Relaxed crystal structures

Ca2BrCl3 (P21/m), relaxed in r2SCAN+rVV10:
{"group": "P2_1/m", "cell": {"a": 7.428, "b": 4.337, "c": 8.687, "beta": 88.28}, "sites": [["Ca", "2e", 0.2619, 0.25, 0.1189], ["Ca", "2e", 0.7475, 0.25, 0.3879], ["Cl", "2e", 0.1488, 0.25, 0.4291], ["Cl", "2e", 0.6397, 0.25, 0.0716], ["Br", "2e", 0.0272, 0.25, 0.8309], ["Cl", "2e", 0.516, 0.25, 0.6609]]}

Ca2BrCl3 (Pmn21), relaxed in r2SCAN+rVV10:
{"group": "Pmn2_1", "cell": {"a": 4.365, "b": 7.389, "c": 8.697}, "sites": [["Ca", "2a", 0, 0.0045, 0.12], ["Ca", "2a", 0, 0.5023, 0.3951], ["Cl", "2a", 0, 0.8836, 0.4297], ["Cl", "2a", 0, 0.4029, 0.0764], ["Br", "2a", 0, 0.7788, 0.8324], ["Cl", "2a", 0, 0.2613, 0.6605]]}

CaBr2 (P21/c), relaxed in r2SCAN+rVV10:
{"group": "P2_1/c", "cell": {"a": 6.886, "b": 7.306, "c": 7.075, "beta": 98.3}, "sites": [["Ca", "4e", 0.283, 0.051, 0.193], ["Br", "4e", 0.0926, 0.384, 0.2905], ["Br", "4e", 0.4292, 0.7676, 0.4937]]}

CaI2 (I41/amd), relaxed in r2SCAN+rVV10:
{"group": "I4_1/amd", "origin": 1, "cell": {"a": 6.237, "c": 12.743}, "sites": [["Ca", "4a", 0, 0, 0], ["I", "8e", 0, 0, 0.2432]]}

CaBr2 (I41/amd), relaxed in r2SCAN+rVV10:
{"group": "I4_1/amd", "origin": 1, "cell": {"a": 5.743, "c": 12.342}, "sites": [["Ca", "4a", 0, 0, 0], ["Br", "8e", 0, 0, 0.2328]]}

CaBr2 (C2/m), relaxed in r2SCAN+rVV10:
{"group": "C2/m", "cell": {"a": 7.294, "b": 12.372, "c": 7.301, "beta": 112.95}, "sites": [["Ca", "2a", 0, 0, 0], ["Ca", "4h", 0, 0.1691, 0.5], ["Br", "4i", 0.2342, 0, 0.7602], ["Br", "8j", 0.2349, 0.167, 0.262]]}

CaBr2 (C2/c), relaxed in r2SCAN+rVV10:
{"group": "C2/c", "cell": {"a": 8.022, "b": 16.619, "c": 7.31, "beta": 124.75}, "sites": [["Ca", "4e", 0, 0.0644, 0.25], ["Ca", "4e", 0, 0.8123, 0.25], ["Br", "8f", 0.2387, 0.0621, 0.7317], ["Br", "8f", 0.2393, 0.8119, 0.7278]]}

CaBr2 (C2/c), relaxed in r2SCAN:
{"group": "C2/c", "cell": {"a": 8.172, "b": 16.663, "c": 7.408, "beta": 122.48}, "sites": [["Ca", "4e", 0, 0.0642, 0.25], ["Ca", "4e", 0, 0.8091, 0.25], ["Br", "8f", 0.2242, 0.0635, 0.715], ["Br", "8f", 0.2294, 0.8117, 0.7124]]}
